Relaxed structures: P63cm YInO3(10-10) on P42/mnm TiO2(110)

1 cell of YInO3(10-10) on 4 of TiO2(110), with [1-210] along [1-10]; the film is strained by +3.4% and −3.5% in the plane and +0.3% along its normal. The learned potential PET-MAD placed the film on the substrate, for up to three pairs of terminations. DFT then relaxed up to 6 Å on each side of the interface, with the rest of the substrate held and the rest of the film rigid, and the same atoms of each slab alone.

The interface (24 In, 168 O, 48 Ti and 24 Y atoms), relaxed in r2SCAN+rVV10:
264
Lattice="0 6.4877 0 -11.8296 0 0 0 0 56" pbc="T T F"
O -11.819 6.484 7.554
O -8.862 6.484 7.554
O -5.905 6.484 7.554
O -2.947 6.484 7.554
Ti -10.333 0.003 8.616
Ti -7.375 0.003 8.616
Ti -4.418 0.003 8.616
Ti -1.461 0.003 8.616
O -10.346 2.026 8.682
O -7.389 2.026 8.682
O -4.431 2.026 8.682
O -1.474 2.026 8.682
O -10.345 4.46 8.688
O -7.387 4.46 8.688
O -4.43 4.46 8.688
O -1.473 4.46 8.688
Ti -11.826 3.245 9.01
Ti -8.869 3.245 9.01
Ti -5.911 3.245 9.01
Ti -2.954 3.245 9.01
O -8.872 0.003 10.093
O -5.915 0.003 10.093
O -2.957 0.003 10.093
O 0 0.003 10.093
O -8.872 3.242 10.807
O -5.915 3.242 10.807
O -2.957 3.242 10.807
O 0 3.242 10.807
Ti -11.818 6.487 11.945
Ti -8.861 6.487 11.945
Ti -5.903 6.487 11.945
Ti -2.946 6.487 11.945
O -10.351 1.298 12.054
O -7.394 1.298 12.054
O -4.436 1.298 12.054
O -1.479 1.298 12.054
O -10.352 5.187 12.054
O -7.394 5.187 12.054
O -4.437 5.187 12.054
O -1.48 5.187 12.054
Ti -10.351 3.243 12.165
Ti -7.394 3.243 12.165
Ti -4.437 3.243 12.165
Ti -1.479 3.243 12.165
O -8.872 3.244 13.341
O -5.915 3.244 13.341
O -2.957 3.244 13.341
O 0 3.244 13.341
O -8.872 0 14.045
O -5.915 0 14.045
O -2.957 0 14.045
O 0 0 14.045
Ti -10.351 0 15.315
Ti -7.394 0 15.315
Ti -4.436 0 15.315
Ti -1.479 0 15.315
O -10.351 1.974 15.315
O -7.394 1.974 15.315
O -4.436 1.974 15.315
O -1.479 1.974 15.315
Ti -8.872 3.244 15.315
Ti -5.915 3.244 15.315
Ti -2.957 3.244 15.315
Ti 0 3.244 15.315
O -10.351 4.514 15.315
O -7.394 4.514 15.315
O -4.436 4.514 15.315
O -1.479 4.514 15.315
O -8.872 0 16.585
O -5.915 0 16.585
O -2.957 0 16.585
O 0 0 16.585
O -8.872 3.244 17.289
O -5.915 3.244 17.289
O -2.957 3.244 17.289
O 0 3.244 17.289
Ti -8.872 0 18.559
Ti -5.915 0 18.559
Ti -2.957 0 18.559
Ti 0 0 18.559
O -10.351 1.27 18.559
O -7.394 1.27 18.559
O -4.436 1.27 18.559
O -1.479 1.27 18.559
Ti -10.351 3.244 18.559
Ti -7.394 3.244 18.559
Ti -4.436 3.244 18.559
Ti -1.479 3.244 18.559
O -10.351 5.218 18.559
O -7.394 5.218 18.559
O -4.436 5.218 18.559
O -1.479 5.218 18.559
O -8.872 3.244 19.829
O -5.915 3.244 19.829
O -2.957 3.244 19.829
O 0 3.244 19.829
O -8.872 0 20.533
O -5.915 0 20.533
O -2.957 0 20.533
O 0 0 20.533
Ti -10.354 0.058 21.735
Ti -7.392 0.053 21.735
Ti -4.439 0.052 21.735
Ti -1.477 0.061 21.735
O -10.344 1.952 21.802
O -7.392 1.952 21.784
O -4.437 1.951 21.808
O -1.48 1.958 21.767
O -10.351 4.539 21.817
O -7.396 4.535 21.777
O -4.429 4.538 21.812
O -1.478 4.541 21.794
Ti -8.868 3.294 21.859
Ti -5.922 3.284 21.882
Ti -2.953 3.291 21.859
Ti -0.008 3.286 21.881
O -2.941 0.018 23.089
O -0.017 0.031 23.102
O -8.856 6.476 23.088
O -5.932 6.464 23.101
O -8.822 3.246 23.738
O -2.907 3.233 23.738
O -0.039 3.221 23.733
O -5.954 3.259 23.734
Ti -11.822 0.044 24.936
Ti -2.97 0.04 24.908
Ti -8.885 6.441 24.908
Ti -5.907 6.437 24.935
O -10.327 1.218 25.133
O -4.454 1.225 25.101
Ti -10.325 3.242 25.068
Ti -4.41 3.237 25.069
O -10.369 5.253 25.092
O -4.412 5.261 25.124
O -7.391 1.193 25.219
Ti -7.403 3.176 25.25
Ti -1.487 3.302 25.25
O -1.476 5.285 25.209
O -1.489 1.246 25.273
O -7.404 5.232 25.262
O -5.84 3.202 26.231
O -11.755 3.28 26.23
O -8.932 3.183 26.255
O -3.017 3.299 26.255
O -3.704 1.265 28.176
O -9.62 5.218 28.175
O -11.534 0.986 28.259
O -5.62 5.497 28.257
In -1.704 1.271 28.442
In -7.619 5.212 28.442
O -7.198 3.196 28.533
Y -4.928 3.166 28.47
Y -10.843 3.317 28.47
O -1.283 3.286 28.533
Y -10.409 0.023 30.025
Y -4.495 6.46 30.024
O -9.739 2.318 30.105
O -3.823 4.166 30.104
O -8.025 0.001 30.151
O -5.561 1.918 30.206
In -7.664 2.094 30.185
In -1.748 4.389 30.186
O -11.475 4.564 30.207
O -2.111 6.482 30.15
O -11.516 1.01 31.781
O -5.6 5.473 31.783
In -1.738 1.091 31.968
Y -10.774 3.25 31.982
O -7.348 3.248 31.959
Y -4.86 3.236 31.98
O -1.428 3.233 31.959
In -7.652 5.392 31.97
O -3.767 1.175 32.129
O -9.681 5.308 32.129
O -9.683 2.047 33.614
O -3.765 4.407 33.618
Y -10.784 -0.001 33.77
O -7.331 0.028 33.773
Y -4.87 0.006 33.772
In -7.644 2.154 33.767
In -1.728 4.316 33.773
O -1.414 6.456 33.771
O -5.594 2.248 33.915
O -11.509 4.254 33.917
O -3.769 0.882 35.587
In -1.731 1.067 35.586
O -11.509 1.267 35.587
Y -10.378 3.236 35.587
Y -4.463 3.24 35.587
O -2.095 3.193 35.586
O -8.009 3.254 35.587
O -5.597 5.229 35.587
In -7.646 5.392 35.587
O -9.681 5.564 35.589
O -5.593 2.246 37.26
O -11.509 4.255 37.256
O -7.331 0.028 37.401
Y -4.87 0.007 37.403
In -7.644 2.154 37.406
In -1.728 4.316 37.399
Y -10.784 6.487 37.403
O -1.417 6.456 37.403
O -9.682 2.048 37.562
O -3.765 4.407 37.556
O -3.765 1.164 39.067
O -9.683 5.291 39.063
In -1.728 1.073 39.222
Y -10.784 3.243 39.219
O -1.414 3.212 39.22
O -7.331 3.272 39.222
Y -4.87 3.25 39.221
In -7.644 5.398 39.216
O -11.509 1.01 39.366
O -5.594 5.491 39.364
O -8.009 0.01 41.036
O -5.597 1.985 41.036
In -7.646 2.149 41.035
O -9.681 2.32 41.037
O -3.769 4.126 41.035
In -1.731 4.31 41.035
O -11.509 4.511 41.036
O -2.095 6.437 41.035
Y -10.378 6.479 41.035
Y -4.463 6.483 41.036
O -11.509 1.011 42.704
O -5.593 5.49 42.709
In -1.728 1.072 42.848
O -7.331 3.272 42.85
Y -10.784 3.243 42.852
O -1.417 3.212 42.851
Y -4.87 3.25 42.852
In -7.644 5.398 42.855
O -3.765 1.163 43.004
O -9.682 5.292 43.01
O -9.678 2.069 44.499
O -3.764 4.413 44.503
Y -10.781 0.003 44.623
Y -4.867 6.483 44.627
O -7.346 0.004 44.684
In -7.648 2.15 44.658
In -1.734 4.332 44.661
O -1.428 6.479 44.685
O -5.597 2.235 44.834
O -11.514 4.249 44.834
O -11.488 1.304 46.401
O -5.575 5.181 46.403
O -3.799 0.908 46.488
In -1.741 1.14 46.501
O -8.023 3.244 46.49
O -2.108 3.241 46.494
In -7.658 5.343 46.502
O -9.715 5.578 46.484
Y -4.478 3.226 46.58
Y -10.393 3.261 46.578
Y -10.853 0.069 48.093
Y -4.941 6.415 48.094
In -7.614 1.896 48.178
O -5.616 2.147 48.224
O -11.529 4.337 48.225
In -1.696 4.588 48.181
O -1.29 0.171 48.293
O -7.207 6.312 48.294
O -9.603 1.854 48.412
O -3.686 4.634 48.414

The strained slab of P63cm YInO3(10-10) alone (24 In, 72 O and 24 Y atoms), relaxed in r2SCAN+rVV10:
120
Lattice="0 6.4877 0 -11.8296 0 0 0 0 33.6" pbc="T T F"
O -3.673 1.39 6.712
O -9.588 5.091 6.712
O -7.183 3.088 6.832
O -1.268 3.393 6.833
O -11.509 1.087 6.903
In -1.682 1.33 6.927
In -7.597 5.151 6.927
O -5.594 5.395 6.904
Y -4.918 3.175 7.02
Y -10.833 3.307 7.021
Y -10.38 0.011 8.54
Y -4.465 6.47 8.539
In -7.639 2.101 8.612
O -9.697 2.334 8.632
O -3.781 4.147 8.63
In -1.724 4.381 8.613
O -8.006 6.485 8.618
O -2.092 6.484 8.617
O -5.556 1.937 8.713
O -11.47 4.545 8.714
O -11.493 1.003 10.28
O -5.577 5.478 10.282
In -1.717 1.086 10.448
O -7.33 3.248 10.425
O -1.41 3.232 10.425
In -7.631 5.396 10.45
Y -10.756 3.244 10.488
Y -4.842 3.24 10.486
O -3.748 1.171 10.617
O -9.662 5.31 10.617
O -9.664 2.046 12.103
O -3.747 4.407 12.107
O -7.312 0.027 12.261
Y -4.852 0.005 12.26
In -7.625 2.154 12.256
In -1.71 4.316 12.262
Y -10.766 6.486 12.258
O -1.396 6.455 12.259
O -5.575 2.247 12.403
O -11.491 4.253 12.405
O -3.75 0.881 14.075
In -1.713 1.066 14.075
O -11.491 1.266 14.075
Y -10.36 3.235 14.075
Y -4.444 3.239 14.076
O -2.077 3.192 14.075
O -7.991 3.253 14.076
O -5.579 5.228 14.076
In -7.628 5.391 14.075
O -9.662 5.563 14.077
O -5.575 2.245 15.748
O -11.491 4.254 15.744
O -7.312 0.027 15.889
Y -4.851 0.006 15.892
In -7.625 2.153 15.895
In -1.71 4.315 15.887
Y -10.766 6.486 15.892
O -1.398 6.455 15.891
O -3.747 4.406 16.044
O -9.664 2.047 16.05
O -3.747 1.163 17.556
O -9.664 5.29 17.552
In -1.71 1.072 17.711
Y -10.766 3.242 17.707
Y -4.852 3.249 17.709
O -1.396 3.211 17.708
O -7.312 3.271 17.71
In -7.625 5.397 17.704
O -11.491 1.01 17.854
O -5.575 5.49 17.852
O -7.991 0.009 19.524
O -5.579 1.984 19.525
In -7.628 2.148 19.524
O -9.662 2.319 19.526
O -3.75 4.125 19.524
In -1.713 4.309 19.523
O -11.491 4.51 19.524
O -2.077 6.436 19.523
Y -10.36 6.478 19.524
Y -4.444 6.482 19.524
O -11.491 1.01 21.193
O -5.575 5.489 21.197
In -1.71 1.071 21.336
Y -10.766 3.242 21.341
Y -4.851 3.249 21.341
O -1.398 3.212 21.34
O -7.312 3.271 21.338
In -7.625 5.397 21.344
O -3.747 1.162 21.493
O -9.664 5.291 21.499
O -9.659 2.068 22.987
O -3.745 4.412 22.991
Y -10.763 0.002 23.111
In -7.63 2.149 23.147
In -1.715 4.332 23.149
Y -4.849 6.482 23.116
O -7.328 0.003 23.172
O -1.41 6.478 23.173
O -5.579 2.234 23.323
O -11.495 4.248 23.323
O -11.469 1.303 24.89
O -5.556 5.18 24.892
O -3.781 0.907 24.976
In -1.722 1.139 24.989
O -8.005 3.243 24.978
O -2.089 3.241 24.982
In -7.639 5.342 24.99
O -9.697 5.577 24.973
Y -4.459 3.225 25.068
Y -10.374 3.26 25.066
Y -10.835 0.068 26.581
Y -4.922 6.414 26.582
In -7.596 1.895 26.666
O -5.598 2.146 26.712
O -11.511 4.337 26.713
In -1.678 4.587 26.669
O -1.272 0.17 26.781
O -7.189 6.311 26.782
O -9.584 1.853 26.901
O -3.668 4.633 26.902
